Relaxed structures: GaAs0.875Sb0.125/In0.5Al0.5P on GaAs(001)

Each layer is strained to the substrate's lattice, and an alloy is one quasirandom cell.

A superlattice of the two layers (Al12As21Ga24In12P24Sb3), relaxed in r2SCAN:
96
Lattice="7.9917 0 0 0 7.9917 0 0 0 34.3261" pbc="T T T"
Ga 0.066 4.014 0.678
Ga 3.93 4.015 0.704
Ga 4.004 7.975 0.756
Ga 7.983 7.976 0.752
As 1.994 4.019 2.171
Sb 5.999 4.004 2.219
As 1.999 7.969 2.17
As 5.992 7.988 2.2
Ga 2.006 1.994 3.575
Ga 1.996 5.998 3.625
Ga 5.986 1.908 3.696
Ga 5.996 6.09 3.716
As 0.027 1.984 5.028
As 3.97 1.98 5.07
As 0.02 6.012 5.086
As 3.977 6.011 5.087
Ga 0.019 0.03 6.473
Ga 3.979 0.003 6.512
Ga 0.005 3.971 6.456
Ga 3.995 3.992 6.488
As 1.978 0.02 7.897
As 6.016 0.021 7.894
As 1.982 3.977 7.9
As 6.014 3.974 7.896
Ga 1.992 1.98 9.341
Ga 1.917 6.01 9.262
Ga 6.09 5.995 9.28
Ga 6.001 1.995 9.362
As 0.017 1.983 10.78
As 3.979 1.961 10.769
As 0.023 6.014 10.78
Sb 3.987 6.013 10.781
Ga 3.891 3.888 12.217
Ga 0.081 3.994 12.168
Ga 0.005 0.01 12.251
Ga 3.995 0.088 12.338
As 1.979 0.03 13.726
As 6.014 0.031 13.724
As 1.985 3.967 13.699
Sb 5.986 3.978 13.684
Ga 2.012 5.989 15.102
Ga 6.001 1.932 15.236
Ga 1.988 2.005 15.183
Ga 5.97 6.074 15.18
As 0.012 5.924 16.515
As 3.993 1.978 16.636
As 0.001 2.062 16.61
As 3.972 6.018 16.59
Al 4.008 4.016 18.011
Al 7.973 4.026 18.037
In 0.003 7.956 18.118
Al 3.99 7.974 18.066
P 2.003 4.005 19.295
P 5.981 4.096 19.372
P 5.866 7.893 19.508
P 2.123 7.99 19.475
In 5.953 2.037 20.889
In 2.04 2.054 20.914
In 2.042 5.943 20.925
Al 5.953 5.956 20.869
P 7.872 5.985 22.245
P 7.986 1.999 22.37
P 4.125 5.871 22.376
P 4.004 2.108 22.496
In 7.949 4.031 23.848
In 7.95 7.949 23.841
In 4.032 7.951 23.845
Al 4.033 4.026 23.852
P 2.105 4.11 25.212
P 5.879 3.996 25.33
P 1.995 7.884 25.332
P 5.992 0 25.447
In 2.038 2.037 26.691
Al 5.961 2.034 26.692
Al 2.034 5.958 26.679
Al 5.961 5.958 26.682
P 7.988 5.864 27.929
P 7.881 2.118 28.049
P 4.004 5.985 28.055
P 4.118 2.004 28.173
Al 4.031 4.03 29.442
Al 7.956 4.032 29.426
Al 4.042 7.956 29.421
In 7.937 7.95 29.376
P 1.993 4.001 30.676
P 2.085 7.99 30.705
P 5.997 4.118 30.815
P 5.899 7.876 30.888
In 2.012 1.994 32.218
In 2.016 6.002 32.231
In 5.981 2.018 32.265
Al 5.981 5.981 32.302
P 4.069 5.998 33.717
P 7.924 6.011 33.69
P 0.022 1.982 33.768
P 3.975 1.994 33.795
